Relaxed structures from a DFT study of N on Si's site in free-standing monolayer WSi2N4

They can include metastable forms and reference structures, such as a clean host or a free molecule. Learned potentials proposed many of the starting structures, and made any amorphous part.

A slab (N145Si71W36, charge -1), relaxed in r2SCAN+rVV10:
252
Lattice="17.354 0 0 -8.677 15.029 0 0 0 23" pbc="T T F"
N 1.441 0.841 7.928
N 4.335 0.838 7.904
N 7.228 0.837 7.894
N 10.124 0.837 7.894
N 13.019 0.838 7.907
N 15.912 0.841 7.93
N 0.001 3.339 7.904
N 2.894 3.341 7.89
N 5.786 3.341 7.887
N 8.677 3.341 7.885
N 11.569 3.34 7.888
N 14.461 3.339 7.897
N -1.446 5.847 7.886
N 4.341 5.849 7.885
N 7.232 5.849 7.884
N 10.123 5.848 7.885
N 13.015 5.847 7.887
N 1.448 5.852 7.881
N -2.894 8.357 7.889
N 0 8.359 7.887
N 2.895 8.361 7.885
N 5.788 8.358 7.891
N 8.678 8.357 7.892
N 11.568 8.356 7.892
N -4.345 10.864 7.904
N -1.449 10.863 7.897
N 1.449 10.865 7.896
N 4.345 10.867 7.902
N 7.235 10.866 7.91
N 10.12 10.865 7.909
N -5.794 13.37 7.925
N -2.899 13.366 7.905
N 0 13.365 7.898
N 2.899 13.367 7.906
N 5.795 13.372 7.927
N 8.677 13.371 7.93
Si -0.001 1.676 8.437
Si 2.892 1.674 8.405
Si 5.784 1.672 8.397
Si 8.677 1.671 8.391
Si 11.569 1.672 8.398
Si 14.462 1.673 8.414
Si -1.448 4.177 8.39
Si 1.449 4.181 8.381
Si 4.342 4.178 8.387
Si 7.232 4.178 8.385
Si 10.123 4.177 8.386
Si 13.013 4.176 8.39
Si -2.894 6.685 8.384
Si 0 6.687 8.38
Si 2.896 6.689 8.38
Si 5.788 6.686 8.386
Si 8.678 6.685 8.387
Si 11.568 6.684 8.388
Si -4.341 9.192 8.395
Si -1.448 9.192 8.391
Si 1.448 9.194 8.39
Si 4.343 9.195 8.393
Si 7.234 9.193 8.398
Si 10.122 9.192 8.398
Si -5.79 11.698 8.416
Si -2.896 11.696 8.403
Si 0 11.696 8.398
Si 2.896 11.698 8.403
Si 5.79 11.7 8.416
Si 8.678 11.7 8.422
Si -7.236 14.204 8.438
Si -4.343 14.2 8.416
Si -1.449 14.198 8.4
Si 1.448 14.198 8.401
Si 4.343 14.201 8.419
Si 7.236 14.205 8.441
N 2.89 1.676 10.137
N 5.782 1.669 10.127
N 8.675 1.668 10.12
N 11.567 1.668 10.127
N 14.459 1.667 10.145
N -1.451 4.174 10.119
N 1.458 4.188 10.111
N 4.346 4.175 10.118
N 7.232 4.178 10.115
N 10.121 4.177 10.115
N 13.01 4.173 10.119
N -2.895 6.687 10.115
N 0 6.688 10.111
N 2.899 6.696 10.11
N 5.789 6.686 10.116
N 8.678 6.685 10.117
N 11.568 6.684 10.117
N -4.34 9.189 10.125
N -1.447 9.189 10.122
N 1.447 9.192 10.12
N 4.342 9.194 10.123
N 7.235 9.194 10.127
N 10.122 9.192 10.128
N -5.792 11.7 10.145
N -2.896 11.693 10.133
N -0.001 11.692 10.128
N 2.896 11.695 10.133
N 5.792 11.702 10.144
N -4.347 14.199 10.145
N -1.449 14.194 10.13
N 1.447 14.194 10.13
N 4.346 14.199 10.147
N -0.002 1.681 10.173
N 8.679 11.707 10.152
N -7.245 14.213 10.173
N 7.251 14.214 10.175
W 2.887 0.007 11.41
W 5.783 0.002 11.385
W 8.675 0 11.378
W 11.569 0.001 11.387
W 14.467 0.007 11.414
W 1.471 2.529 11.378
W 4.342 2.506 11.384
W 7.232 2.508 11.369
W 10.119 2.507 11.369
W 13.008 2.504 11.384
W 15.884 2.518 11.405
W 0.003 5.022 11.355
W 2.908 5.031 11.356
W 5.789 5.014 11.367
W 8.677 5.013 11.365
W 11.565 5.011 11.367
W 14.452 5.018 11.36
W -4.34 7.517 11.371
W -1.447 7.517 11.368
W 1.448 7.522 11.366
W 4.345 7.524 11.368
W 7.234 7.519 11.37
W 10.123 7.518 11.371
W -5.786 10.021 11.381
W -2.893 10.021 11.378
W 0 10.021 11.375
W 2.894 10.024 11.377
W 5.788 10.025 11.38
W 8.679 10.027 11.386
W -7.233 12.538 11.415
W -4.341 12.527 11.392
W -1.448 12.525 11.382
W 1.446 12.526 11.382
W 4.341 12.529 11.393
W 7.235 12.538 11.411
W 0.008 0.022 11.454
N 2.9 1.678 12.643
N 5.793 1.678 12.622
N 8.674 1.675 12.62
N 11.553 1.676 12.623
N -1.467 4.201 12.592
N 1.478 4.234 12.585
N 4.345 4.184 12.621
N 7.234 4.18 12.616
N 10.118 4.179 12.616
N 13.006 4.181 12.619
N -2.892 6.677 12.619
N 0.002 6.678 12.613
N 2.899 6.689 12.615
N 5.789 6.682 12.617
N 8.678 6.68 12.619
N 11.568 6.679 12.619
N -4.336 9.178 12.626
N -1.445 9.18 12.624
N 1.446 9.182 12.624
N 4.34 9.183 12.624
N 7.232 9.182 12.628
N 10.124 9.18 12.629
N -5.781 11.678 12.638
N -2.891 11.686 12.634
N -0.001 11.686 12.63
N 2.89 11.686 12.634
N 5.784 11.681 12.638
N 8.677 11.686 12.65
N -4.336 14.194 12.644
N -1.446 14.194 12.631
N 1.442 14.194 12.632
N 4.334 14.194 12.647
N 14.438 1.679 12.651
N -0.029 1.79 12.738
N -7.225 14.21 12.689
N 7.231 14.2 12.675
N 0.559 2.279 13.842
Si -1.509 4.122 14.305
Si 1.519 4.171 14.324
Si 0.002 6.651 14.347
Si 2.821 1.625 14.428
Si 14.489 1.601 14.439
Si 5.782 1.663 14.362
Si 8.67 1.665 14.355
Si 11.552 1.66 14.362
Si 4.351 4.163 14.361
Si 7.233 4.173 14.351
Si 10.117 4.172 14.351
Si 13.002 4.156 14.357
Si -2.887 6.652 14.356
Si 2.902 6.676 14.353
Si 5.788 6.678 14.352
Si 8.678 6.678 14.353
Si 11.57 6.672 14.354
Si -4.332 9.166 14.361
Si -1.444 9.169 14.359
Si 1.444 9.172 14.358
Si 4.338 9.179 14.359
Si 7.232 9.183 14.363
Si 10.123 9.18 14.364
Si -5.778 11.67 14.378
Si -2.894 11.682 14.371
Si -0.002 11.681 14.365
Si 2.891 11.683 14.371
Si 5.781 11.684 14.379
Si 8.673 11.701 14.392
Si -4.355 14.195 14.393
Si -1.452 14.188 14.368
Si 1.444 14.187 14.369
Si 4.348 14.192 14.397
Si -7.231 14.215 14.479
Si 7.225 14.261 14.468
N 0.014 3.284 14.605
N 4.368 0.84 14.849
N 5.799 3.34 14.849
N 8.674 3.338 14.846
N 11.551 3.337 14.848
N -1.436 5.793 14.838
N 1.458 5.832 14.844
N 4.346 5.843 14.846
N 7.233 5.843 14.847
N 10.121 5.841 14.847
N 13.012 5.834 14.848
N 0 8.324 14.848
N 7.234 0.831 14.852
N 10.102 0.83 14.853
N 12.953 0.83 14.864
N 2.921 3.344 14.865
N 14.43 3.328 14.852
N -2.884 8.322 14.852
N 2.891 8.34 14.852
N 5.785 8.342 14.852
N 8.677 8.341 14.854
N 11.572 8.337 14.853
N -4.326 10.824 14.861
N -1.445 10.837 14.858
N 1.441 10.839 14.858
N 4.329 10.835 14.86
N 7.228 10.838 14.865
N 10.124 10.836 14.864
N -5.758 13.302 14.874
N -2.889 13.348 14.863
N -0.004 13.349 14.859
N 2.88 13.347 14.865
N 5.762 13.316 14.875
N 8.669 13.337 14.894
N 15.761 0.765 15.011
N 1.632 0.694 15.119

A slab (N145Si71W36, charge -1), relaxed in r2SCAN+rVV10:
252
Lattice="17.354 0 0 -8.677 15.029 0 0 0 23" pbc="T T F"
N 4.349 0.834 7.926
N 7.242 0.834 7.939
N 2.901 3.345 7.922
N 5.796 3.343 7.93
N 8.688 3.341 7.944
N 1.45 5.855 7.927
N 4.346 5.854 7.93
N 7.24 5.85 7.94
N 0.002 8.354 7.948
N 2.897 8.36 7.939
N 5.791 8.359 7.944
N -2.888 13.359 7.948
N 1.446 0.839 7.953
N 10.135 0.836 7.954
N 13.027 0.838 7.974
N 15.912 0.838 7.976
N 0.003 3.339 7.953
N 11.579 3.34 7.958
N 14.468 3.337 7.969
N -1.443 5.841 7.959
N 10.132 5.848 7.951
N 13.021 5.843 7.961
N -2.891 8.349 7.96
N 8.684 8.356 7.951
N 11.573 8.352 7.959
N -4.339 10.857 7.96
N -1.444 10.856 7.954
N 1.451 10.861 7.951
N 4.345 10.864 7.954
N 7.235 10.863 7.958
N 10.124 10.86 7.961
N -5.786 13.364 7.959
N 0.008 13.361 7.951
N 2.902 13.365 7.961
N 5.793 13.368 7.974
N 8.677 13.366 7.969
Si 2.902 1.673 8.423
Si 5.794 1.671 8.432
Si 8.687 1.671 8.446
Si 1.454 4.182 8.423
Si 4.348 4.181 8.425
Si 7.241 4.178 8.437
Si 0.005 6.682 8.444
Si 2.898 6.688 8.432
Si 5.792 6.687 8.438
Si 8.685 6.685 8.447
Si 1.45 9.19 8.447
Si 4.344 9.193 8.446
Si -4.334 14.197 8.444
Si -1.44 14.195 8.447
Si 0.004 1.673 8.471
Si 11.578 1.671 8.465
Si 14.47 1.671 8.485
Si -1.441 4.172 8.465
Si 10.132 4.177 8.451
Si 13.023 4.173 8.465
Si -2.888 6.678 8.461
Si 11.576 6.681 8.458
Si -4.336 9.186 8.461
Si -1.444 9.186 8.455
Si 7.237 9.192 8.451
Si 10.128 9.19 8.458
Si -5.784 11.694 8.461
Si -2.89 11.691 8.455
Si 0.004 11.692 8.453
Si 2.898 11.695 8.457
Si 5.79 11.697 8.465
Si 8.679 11.697 8.465
Si -7.231 14.201 8.465
Si 1.454 14.196 8.457
Si 4.346 14.199 8.475
Si 7.236 14.201 8.485
N 2.919 1.668 10.148
N 1.457 4.199 10.148
N 0 1.67 10.204
N 5.798 1.67 10.162
N 8.684 1.67 10.176
N 11.577 1.669 10.194
N 14.477 1.67 10.217
N -1.441 4.16 10.195
N 4.355 4.185 10.154
N 7.244 4.18 10.167
N 10.133 4.178 10.181
N 13.026 4.17 10.196
N -2.888 6.674 10.192
N 0.002 6.682 10.175
N 2.899 6.692 10.162
N 5.795 6.689 10.167
N 8.689 6.687 10.178
N 11.579 6.682 10.189
N -4.336 9.186 10.192
N -1.446 9.184 10.185
N 1.447 9.188 10.178
N 4.342 9.191 10.176
N 7.238 9.192 10.181
N 10.13 9.192 10.189
N -5.787 11.696 10.192
N -2.893 11.69 10.185
N 0 11.689 10.184
N 2.893 11.692 10.187
N 5.788 11.697 10.194
N 8.677 11.701 10.196
N -7.241 14.207 10.195
N -4.336 14.195 10.174
N -1.443 14.193 10.178
N 1.449 14.194 10.187
N 4.344 14.197 10.203
N 7.238 14.208 10.217
W 2.897 0.01 11.421
W 5.787 0.004 11.424
W 8.677 0.001 11.432
W 11.569 0 11.446
W 1.477 2.523 11.374
W 4.355 2.513 11.404
W 7.237 2.509 11.419
W 10.126 2.507 11.432
W -2.883 5.002 11.446
W 0.011 5.01 11.421
W 2.907 5.02 11.404
W 5.796 5.017 11.413
W 8.685 5.015 11.425
W 11.577 5.01 11.439
W -4.331 7.514 11.445
W -1.441 7.511 11.436
W 1.45 7.515 11.424
W 4.345 7.519 11.419
W 7.239 7.52 11.425
W 10.131 7.52 11.437
W -5.782 10.027 11.445
W -2.891 10.021 11.439
W 0 10.018 11.434
W 2.893 10.019 11.432
W 5.787 10.021 11.432
W 8.681 10.027 11.439
W -7.233 12.536 11.445
W -4.339 12.531 11.436
W -1.447 12.526 11.434
W 1.445 12.524 11.438
W 4.338 12.525 11.446
W 0.006 0.017 11.484
W 14.466 0.003 11.469
W -1.429 2.502 11.484
W 13.024 2.5 11.455
W 7.23 12.534 11.455
N 2.911 1.695 12.635
N 1.476 4.178 12.636
N 5.787 1.679 12.666
N 8.671 1.674 12.677
N 11.557 1.673 12.688
N 14.458 1.666 12.72
N -1.43 4.17 12.689
N 4.353 4.183 12.658
N 7.237 4.18 12.668
N 10.123 4.178 12.681
N 13.018 4.174 12.694
N -2.88 6.671 12.695
N 0.008 6.671 12.676
N 2.901 6.678 12.666
N 5.792 6.682 12.668
N 8.682 6.683 12.679
N 11.575 6.681 12.691
N -4.334 9.188 12.694
N -1.444 9.181 12.686
N 1.446 9.178 12.68
N 4.339 9.178 12.677
N 7.234 9.183 12.681
N 10.127 9.189 12.691
N -5.786 11.705 12.695
N -2.894 11.694 12.686
N -0.005 11.687 12.685
N 2.886 11.683 12.688
N 5.781 11.677 12.688
N 8.677 11.692 12.694
N -7.227 14.21 12.689
N -4.342 14.206 12.676
N -1.452 14.197 12.68
N 1.437 14.192 12.688
N 4.329 14.189 12.703
N 7.225 14.193 12.72
N 0.122 1.741 12.753
N 0.655 2.049 14.073
Si 2.86 1.723 14.37
Si 5.766 1.678 14.402
Si 8.659 1.668 14.412
Si 11.546 1.659 14.426
Si -1.44 4.047 14.417
Si 1.475 4.12 14.37
Si 13.02 4.149 14.432
Si 4.361 4.188 14.397
Si 7.238 4.179 14.402
Si 10.124 4.173 14.416
Si -2.872 6.635 14.433
Si 0.003 6.631 14.411
Si 2.89 6.66 14.402
Si 5.791 6.684 14.402
Si 8.683 6.684 14.413
Si 11.578 6.675 14.425
Si -4.339 9.184 14.429
Si -1.451 9.166 14.421
Si 1.434 9.164 14.415
Si 4.328 9.17 14.412
Si 7.23 9.186 14.416
Si 10.124 9.195 14.425
Si -5.814 11.729 14.433
Si -2.911 11.695 14.421
Si -0.016 11.68 14.42
Si 2.876 11.677 14.424
Si 5.763 11.675 14.425
Si 8.656 11.707 14.432
Si -4.379 14.221 14.411
Si -1.47 14.195 14.415
Si 1.427 14.187 14.424
Si -7.338 14.264 14.417
Si 14.484 1.593 14.504
Si 4.325 14.186 14.451
Si 7.175 14.252 14.504
N 1.358 0.958 14.839
N 0.062 3.203 14.839
N 7.208 0.837 14.904
N 10.088 0.829 14.913
N 12.943 0.821 14.927
N 4.307 0.864 14.885
N 5.798 3.347 14.895
N 8.674 3.341 14.905
N 11.555 3.335 14.915
N 14.441 3.309 14.926
N 2.942 3.369 14.904
N -1.422 5.761 14.912
N 1.455 5.804 14.885
N 7.236 5.848 14.901
N 10.125 5.845 14.913
N 13.018 5.83 14.922
N 4.351 5.853 14.895
N -2.892 8.325 14.918
N -0.008 8.315 14.908
N 2.883 8.329 14.904
N 5.783 8.347 14.905
N 11.568 8.349 14.921
N 8.678 8.351 14.913
N -1.464 10.844 14.914
N 1.426 10.835 14.913
N 4.316 10.827 14.913
N 7.22 10.844 14.915
N -4.36 10.868 14.918
N 10.111 10.864 14.922
N 2.86 13.341 14.921
N 5.736 13.304 14.927
N -5.845 13.423 14.911
N -2.926 13.37 14.908
N -0.027 13.352 14.913
N 8.64 13.357 14.926
N 15.75 0.744 15.078

A slab (N145Si71W36, charge -1, net moment 2 μB), relaxed in r2SCAN+rVV10:
252
Lattice="17.354 0 0 -8.677 15.029 0 0 0 23" pbc="T T F"
N 4.336 0.838 7.935
N 7.23 0.837 7.926
N 10.124 0.837 7.926
N 13.017 0.838 7.935
N 0 3.341 7.931
N 2.894 3.341 7.924
N 5.786 3.341 7.92
N 8.677 3.341 7.918
N 11.567 3.341 7.92
N 14.459 3.341 7.924
N 4.34 5.849 7.919
N 7.231 5.849 7.919
N 10.122 5.849 7.919
N 13.013 5.849 7.919
N -1.448 5.852 7.913
N 1.447 5.852 7.913
N -2.895 8.359 7.921
N 0 8.359 7.919
N 2.895 8.359 7.92
N 5.787 8.358 7.925
N 8.677 8.357 7.926
N 11.566 8.358 7.925
N -4.345 10.865 7.935
N -1.449 10.864 7.929
N 1.448 10.864 7.929
N 4.344 10.865 7.935
N 7.234 10.865 7.941
N 10.12 10.865 7.941
N -2.898 13.366 7.937
N 0 13.365 7.93
N 2.897 13.366 7.937
N 1.443 0.841 7.955
N 15.911 0.841 7.955
N -5.793 13.37 7.955
N 5.792 13.37 7.955
N 8.677 13.371 7.96
Si 2.893 1.674 8.44
Si 5.784 1.672 8.429
Si 8.677 1.672 8.423
Si 11.569 1.672 8.429
Si 14.461 1.674 8.44
Si -1.448 4.18 8.416
Si 1.448 4.18 8.416
Si 4.341 4.177 8.42
Si 7.231 4.178 8.418
Si 10.122 4.178 8.419
Si 13.013 4.177 8.42
Si -2.895 6.687 8.416
Si 0 6.687 8.413
Si 2.894 6.687 8.416
Si 5.786 6.685 8.421
Si 8.677 6.685 8.421
Si 11.567 6.685 8.421
Si -4.342 9.193 8.427
Si -1.448 9.192 8.423
Si 1.447 9.192 8.423
Si 4.341 9.193 8.427
Si 7.232 9.193 8.431
Si 10.121 9.193 8.431
Si -5.79 11.699 8.446
Si -2.896 11.697 8.435
Si 0 11.696 8.43
Si 2.895 11.697 8.435
Si 5.789 11.699 8.446
Si -4.343 14.201 8.447
Si -1.448 14.198 8.432
Si 1.447 14.198 8.432
Si 4.342 14.201 8.447
Si 0 1.677 8.459
Si 8.677 11.7 8.452
Si -7.235 14.205 8.468
Si 7.234 14.205 8.468
N -1.454 4.186 10.143
N 1.453 4.186 10.143
N 4.345 4.174 10.15
N 7.232 4.178 10.148
N 10.121 4.178 10.148
N 13.008 4.174 10.15
N -2.897 6.69 10.146
N 0 6.688 10.144
N 2.896 6.689 10.146
N 0 1.681 10.192
N 2.896 1.67 10.17
N 5.785 1.669 10.159
N 8.677 1.669 10.153
N 11.569 1.669 10.159
N 14.457 1.67 10.17
N 5.787 6.685 10.151
N 8.677 6.686 10.151
N 11.566 6.685 10.151
N -4.341 9.191 10.157
N -1.448 9.19 10.154
N 1.447 9.19 10.154
N 4.34 9.191 10.157
N 7.233 9.193 10.161
N 10.121 9.193 10.161
N -5.791 11.701 10.176
N -2.896 11.694 10.165
N 0 11.692 10.161
N 2.895 11.694 10.165
N 5.791 11.7 10.176
N 8.677 11.706 10.182
N -7.243 14.213 10.2
N -4.345 14.199 10.176
N -1.448 14.195 10.162
N 1.447 14.195 10.162
N 4.344 14.199 10.176
N 7.243 14.213 10.2
W 2.888 0.009 11.44
W 5.784 0.002 11.417
W 8.677 0.001 11.41
W 11.569 0.002 11.417
W 14.465 0.009 11.44
W 1.461 2.526 11.411
W 4.341 2.506 11.414
W 7.233 2.508 11.402
W 10.121 2.508 11.402
W 13.012 2.506 11.414
W 15.892 2.526 11.411
W 0 5.019 11.388
W 2.902 5.019 11.39
W 5.788 5.013 11.4
W 8.677 5.014 11.4
W 11.565 5.013 11.4
W 14.451 5.019 11.39
W -4.341 7.519 11.403
W -1.447 7.518 11.4
W 1.447 7.518 11.4
W 4.34 7.519 11.403
W 7.232 7.519 11.405
W 10.122 7.519 11.405
W -5.787 10.024 11.414
W -2.894 10.022 11.41
W 0 10.021 11.408
W 2.893 10.022 11.41
W 5.786 10.023 11.414
W 8.677 10.027 11.418
W -7.234 12.539 11.441
W -4.341 12.528 11.423
W -1.447 12.525 11.414
W 1.446 12.525 11.414
W 4.34 12.528 11.423
W 7.233 12.539 11.441
W 0 0.026 11.477
N -1.47 4.197 12.624
N 1.469 4.197 12.625
N 0 6.677 12.646
N 2.895 1.681 12.681
N 5.796 1.677 12.656
N 8.677 1.675 12.653
N 11.557 1.677 12.656
N 14.459 1.68 12.681
N 0 1.791 12.719
N 4.345 4.182 12.65
N 7.234 4.179 12.65
N 10.12 4.179 12.65
N 13.008 4.182 12.65
N -2.894 6.68 12.65
N 2.893 6.68 12.65
N 5.786 6.681 12.652
N 8.677 6.681 12.653
N 11.567 6.681 12.652
N -4.338 9.181 12.659
N -1.446 9.181 12.657
N 1.445 9.181 12.657
N 4.337 9.181 12.659
N 7.23 9.183 12.662
N 10.123 9.183 12.662
N -5.783 11.683 12.67
N -2.89 11.686 12.666
N 0 11.686 12.662
N 2.89 11.686 12.666
N 5.782 11.682 12.67
N 8.677 11.689 12.68
N -7.229 14.209 12.708
N -4.335 14.196 12.677
N -1.444 14.194 12.664
N 1.443 14.194 12.664
N 4.334 14.196 12.677
N 7.228 14.209 12.708
N -0.007 1.968 14.083
Si -1.482 4.14 14.349
Si 1.481 4.139 14.348
Si 5.8 1.664 14.392
Si 8.677 1.667 14.387
Si 11.553 1.664 14.392
Si 4.344 4.162 14.386
Si 7.233 4.174 14.384
Si 10.12 4.174 14.384
Si 13.009 4.162 14.387
Si -2.89 6.66 14.386
Si 0 6.65 14.379
Si 2.889 6.659 14.386
Si 5.784 6.674 14.386
Si 8.677 6.679 14.387
Si 11.569 6.675 14.386
Si -4.334 9.171 14.393
Si -1.444 9.169 14.391
Si 1.443 9.169 14.391
Si 4.333 9.17 14.393
Si 7.231 9.182 14.397
Si 10.123 9.182 14.397
Si -5.779 11.677 14.408
Si -2.891 11.68 14.402
Si 0 11.679 14.397
Si 2.89 11.68 14.401
Si 5.778 11.676 14.408
Si 8.677 11.702 14.419
Si -4.344 14.19 14.421
Si -1.446 14.187 14.4
Si 1.445 14.187 14.4
Si 4.343 14.189 14.421
Si 2.886 1.623 14.45
Si 14.466 1.623 14.45
Si -7.223 14.229 14.479
Si 7.222 14.227 14.479
N -0.001 3.273 14.67
N 4.395 0.831 14.893
N 7.245 0.83 14.887
N 10.108 0.83 14.887
N 12.958 0.831 14.893
N 2.91 3.333 14.879
N 5.796 3.34 14.881
N 8.677 3.339 14.88
N 11.557 3.34 14.88
N 14.443 3.333 14.88
N -1.443 5.809 14.873
N 1.442 5.809 14.873
N 4.341 5.837 14.88
N 7.232 5.843 14.882
N 10.121 5.843 14.882
N 13.012 5.837 14.881
N -2.887 8.329 14.885
N 0 8.323 14.882
N 2.886 8.328 14.885
N 5.783 8.34 14.887
N 8.677 8.343 14.889
N 11.57 8.341 14.887
N -4.328 10.831 14.893
N -1.443 10.837 14.891
N 1.442 10.837 14.891
N 4.327 10.831 14.893
N 7.229 10.841 14.897
N 10.124 10.841 14.897
N -5.762 13.316 14.906
N -2.882 13.346 14.897
N 0 13.348 14.893
N 2.882 13.346 14.897
N 5.761 13.315 14.906
N 8.677 13.349 14.917
N 1.639 0.737 15.085
N 15.711 0.734 15.087

A slab (N145Si71W36, charge -1), relaxed in HSE06:
252
Lattice="17.3367 0 0 -8.6683 15.014 0 0 0 23" pbc="T T F"
N 1.445 0.838 7.895
N 4.345 0.834 7.866
N 7.238 0.833 7.876
N 10.127 0.835 7.896
N 13.015 0.837 7.92
N 15.898 0.838 7.925
N 0.004 3.335 7.895
N 2.899 3.342 7.859
N 5.794 3.339 7.864
N 8.683 3.338 7.882
N 11.569 3.336 7.901
N 14.454 3.332 7.914
N -1.441 5.835 7.899
N 1.45 5.849 7.866
N 7.236 5.846 7.877
N 10.124 5.842 7.892
N 13.009 5.836 7.904
N 4.344 5.85 7.864
N -2.887 8.34 7.901
N 0.002 8.346 7.887
N 8.676 8.349 7.892
N 11.562 8.344 7.901
N 2.895 8.354 7.876
N 5.787 8.353 7.882
N -4.334 10.846 7.901
N -1.442 10.845 7.895
N 1.451 10.851 7.892
N 4.342 10.855 7.896
N 7.229 10.854 7.901
N 10.114 10.851 7.904
N -2.884 13.346 7.888
N 0.009 13.348 7.892
N -5.78 13.351 7.899
N 2.901 13.353 7.905
N 5.788 13.356 7.92
N 8.667 13.354 7.914
Si 0.006 1.672 8.416
Si 2.9 1.672 8.364
Si 5.791 1.67 8.366
Si 8.68 1.669 8.385
Si 11.569 1.669 8.41
Si 14.456 1.669 8.434
Si -1.438 4.167 8.407
Si 1.453 4.178 8.364
Si 4.346 4.178 8.356
Si 7.236 4.175 8.373
Si 10.125 4.172 8.392
Si 13.011 4.167 8.41
Si -2.884 6.671 8.403
Si 0.005 6.676 8.383
Si 2.897 6.683 8.366
Si 5.789 6.682 8.373
Si 8.679 6.679 8.387
Si 11.566 6.674 8.401
Si -4.331 9.177 8.403
Si -1.442 9.177 8.395
Si 1.449 9.181 8.386
Si 4.341 9.185 8.384
Si 7.231 9.185 8.392
Si 10.118 9.182 8.401
Si -5.778 11.683 8.403
Si -2.887 11.68 8.395
Si 0.005 11.681 8.394
Si 2.896 11.684 8.4
Si 5.785 11.687 8.409
Si 8.67 11.687 8.41
Si -7.224 14.187 8.407
Si -4.329 14.183 8.384
Si -1.437 14.181 8.386
Si 1.454 14.183 8.4
Si 4.343 14.185 8.422
Si 7.229 14.188 8.434
N 0.006 1.672 10.149
N 2.914 1.668 10.088
N 5.796 1.668 10.096
N 8.677 1.668 10.114
N 11.568 1.668 10.138
N -1.438 4.156 10.136
N 1.457 4.192 10.088
N 4.357 4.184 10.083
N 7.241 4.177 10.102
N 10.126 4.174 10.121
N 13.014 4.162 10.14
N -2.884 6.668 10.133
N 0.002 6.675 10.113
N 2.898 6.688 10.096
N 5.793 6.685 10.102
N 8.683 6.681 10.117
N 11.569 6.675 10.132
N -4.332 9.177 10.134
N -1.445 9.174 10.125
N 1.445 9.179 10.116
N 4.338 9.183 10.114
N 7.233 9.185 10.121
N 10.121 9.184 10.132
N -5.781 11.685 10.133
N -2.89 11.678 10.126
N 0 11.678 10.124
N 2.891 11.681 10.129
N 5.783 11.687 10.138
N 8.666 11.692 10.14
N -7.233 14.193 10.136
N -4.331 14.181 10.113
N -1.441 14.179 10.116
N 1.448 14.18 10.129
N 14.462 1.665 10.166
N 4.34 14.184 10.151
N 7.228 14.194 10.166
W 1.48 2.523 11.323
W 4.356 2.514 11.323
W 7.232 2.507 11.346
W 2.911 5.018 11.323
W 5.795 5.014 11.337
W 4.342 7.512 11.346
W 0.004 0.019 11.416
W 2.896 0.01 11.351
W 5.782 0.004 11.352
W 8.668 0.001 11.363
W 11.557 0 11.382
W 14.451 0.003 11.414
W -1.427 2.496 11.416
W 10.116 2.505 11.363
W 13.013 2.495 11.396
W -2.879 4.997 11.378
W 0.012 5.005 11.351
W 8.679 5.01 11.355
W 11.567 5.004 11.374
W -4.325 7.506 11.378
W -1.439 7.503 11.367
W 1.45 7.508 11.352
W 7.234 7.513 11.355
W 10.123 7.513 11.37
W -5.775 10.018 11.378
W -2.888 10.011 11.371
W 0 10.008 11.365
W 2.89 10.009 11.363
W 5.782 10.01 11.363
W 8.672 10.018 11.374
W -7.226 12.525 11.378
W -4.334 12.519 11.367
W -1.446 12.513 11.365
W 1.443 12.511 11.371
W 4.334 12.512 11.382
W 7.223 12.525 11.396
N 2.928 1.7 12.554
N 5.781 1.679 12.585
N 8.66 1.673 12.598
N 11.539 1.673 12.612
N -1.43 4.168 12.608
N 1.491 4.188 12.554
N 4.354 4.182 12.568
N 7.23 4.177 12.587
N 10.113 4.174 12.605
N 13.008 4.169 12.622
N -2.875 6.664 12.619
N 0.011 6.665 12.598
N 2.899 6.67 12.585
N 5.788 6.675 12.587
N 8.674 6.677 12.602
N 11.565 6.674 12.616
N -4.328 9.179 12.619
N -1.442 9.172 12.609
N 1.444 9.168 12.602
N 4.334 9.166 12.598
N 7.227 9.173 12.605
N 10.117 9.181 12.616
N -5.78 11.695 12.619
N -2.891 11.682 12.609
N -0.006 11.674 12.608
N 2.882 11.669 12.613
N 5.773 11.659 12.612
N 8.67 11.683 12.622
N -7.219 14.194 12.608
N -4.336 14.193 12.598
N -1.451 14.184 12.602
N 1.433 14.178 12.613
N 4.321 14.173 12.635
N 0.128 1.742 12.668
N 14.451 1.658 12.665
N 7.217 14.189 12.665
N 0.259 1.818 14.086
Si 2.889 1.715 14.274
Si 5.763 1.676 14.318
Si 8.642 1.667 14.331
Si 11.514 1.658 14.348
Si -1.421 4.033 14.334
Si 1.485 4.147 14.274
Si 4.36 4.185 14.301
Si 7.231 4.176 14.32
Si 10.114 4.17 14.339
Si -0.003 6.628 14.331
Si 2.888 6.656 14.318
Si 5.787 6.677 14.32
Si 8.676 6.677 14.335
Si -1.452 9.156 14.343
Si 1.43 9.153 14.336
Si 4.32 9.154 14.331
Si 7.224 9.176 14.339
Si 5.748 11.645 14.348
Si -2.91 11.681 14.343
Si -0.02 11.666 14.342
Si 2.868 11.661 14.349
Si -4.374 14.2 14.331
Si -1.471 14.178 14.336
Si 1.42 14.17 14.349
Si -7.331 14.27 14.334
Si 13.014 4.14 14.36
Si -2.868 6.623 14.356
Si 11.569 6.667 14.35
Si -4.336 9.174 14.354
Si 10.114 9.188 14.35
Si -5.811 11.721 14.356
Si 8.647 11.703 14.36
Si 4.312 14.167 14.386
Si 14.437 1.573 14.46
Si 7.136 14.219 14.46
N 1.348 1.012 14.656
N 0.106 3.164 14.656
N 7.195 0.835 14.826
N 10.061 0.827 14.837
N 4.306 0.857 14.814
N 5.788 3.344 14.812
N 8.662 3.338 14.826
N 11.542 3.333 14.839
N 2.932 3.361 14.795
N -1.415 5.748 14.834
N 1.45 5.804 14.814
N 4.345 5.843 14.812
N 7.228 5.842 14.821
N 10.115 5.84 14.837
N 13.007 5.821 14.848
N -2.889 8.313 14.842
N -0.01 8.307 14.83
N 2.876 8.316 14.826
N 5.777 8.335 14.826
N 8.67 8.342 14.837
N 11.557 8.341 14.846
N -1.466 10.831 14.837
N 1.419 10.82 14.836
N 4.301 10.802 14.836
N 7.213 10.831 14.839
N -4.358 10.858 14.842
N 10.1 10.856 14.848
N -0.033 13.335 14.837
N 2.846 13.321 14.848
N -5.843 13.417 14.834
N -2.925 13.354 14.83
N 12.889 0.815 14.856
N 14.439 3.301 14.855
N 5.706 13.257 14.856
N 8.633 13.357 14.855
N 15.588 0.659 15.141
